Relaxed structures: Al0.25Ga0.75As/GaAs0.625Sb0.375 on GaAs(001)

Each layer is strained to the substrate's lattice, and an alloy is one quasirandom cell.

A superlattice of the two layers (Al7As41Ga41Sb7), relaxed in r2SCAN:
96
Lattice="7.9917 0 0 0 7.9917 0 0 0 34.8928" pbc="T T T"
Al 0 0.004 0.624
Ga 7.99 3.994 0.635
Ga 3.997 0.072 0.692
Ga 3.996 3.922 0.706
As 1.977 0.013 2.084
As 6.011 0.014 2.085
As 1.979 3.982 2.096
As 6.009 3.981 2.096
Al 1.98 1.994 3.523
Ga 6.012 1.995 3.533
Al 1.998 5.996 3.497
Ga 5.992 5.996 3.505
As 3.993 1.997 4.929
As 0.002 5.995 4.928
As 3.993 5.994 4.925
As 0.004 1.996 4.963
Ga 3.999 3.998 6.354
Ga 7.989 4.004 6.367
Ga 3.999 7.99 6.356
Ga 7.989 7.983 6.37
As 2.001 -0.001 7.786
As 2.002 3.996 7.784
As 5.99 3.998 7.787
As 5.991 7.989 7.788
Al 1.997 1.999 9.207
Ga 5.993 1.998 9.211
Ga 1.999 5.993 9.207
Ga 5.993 5.992 9.211
As 0.002 1.993 10.632
As 3.994 1.995 10.632
As -0.001 5.997 10.634
As 3.996 5.994 10.63
Al 0 0 12.062
Ga 3.999 3.998 12.05
Ga 7.99 3.996 12.052
Ga 3.999 7.988 12.059
As 2.002 3.997 13.476
As 5.991 3.999 13.477
As 1.999 7.987 13.486
As 5.993 7.986 13.487
Al 2.011 2.001 14.892
Ga 5.98 2.002 14.9
Al 2 5.987 14.907
Ga 5.993 5.988 14.919
As 0.003 2.004 16.294
As 3.993 2.007 16.339
As 0.004 5.98 16.336
As 3.993 5.982 16.341
Ga 7.989 0.018 17.716
Ga 3.999 7.99 17.749
Ga 4 3.995 17.786
Ga 7.989 3.968 17.755
As 1.983 0.013 19.147
As 6.01 0.013 19.15
As 1.984 3.977 19.201
As 6.01 3.977 19.204
Ga 1.994 1.968 20.63
Ga 5.998 1.968 20.632
Ga 1.926 6.017 20.564
Ga 6.067 6.017 20.566
As 3.996 1.937 22.063
As 0.001 1.96 22.06
As 0.001 6.041 22.055
Sb 3.996 6.024 22.118
Ga 0 4.002 23.394
Ga 3.996 3.861 23.517
Ga 0 0.009 23.575
Ga 3.996 0.105 23.695
As 1.962 0.053 25.08
As 6.03 0.053 25.08
Sb 1.959 3.967 25.074
Sb 6.033 3.967 25.073
Ga 2.001 6.1 26.538
Ga 5.991 6.1 26.538
Ga 1.891 1.916 26.662
Ga 6.101 1.916 26.662
As 0 1.951 28.187
Sb 3.996 1.96 28.185
Sb 0 6.022 28.166
Sb 3.996 6.035 28.181
Ga 0 0.088 29.741
Ga 0 3.889 29.667
Ga 3.996 3.994 29.779
Ga 3.996 0.003 29.862
As 1.958 0.035 31.212
As 6.033 0.035 31.211
As 1.96 3.959 31.157
As 6.031 3.959 31.156
Ga 1.884 5.979 32.55
Ga 6.107 5.979 32.548
Ga 1.993 2.011 32.669
Ga 5.998 2.011 32.667
Sb 3.997 5.984 34.044
As 3.996 2.005 34.1
As 7.99 2.005 34.099
As 7.99 5.989 34.09
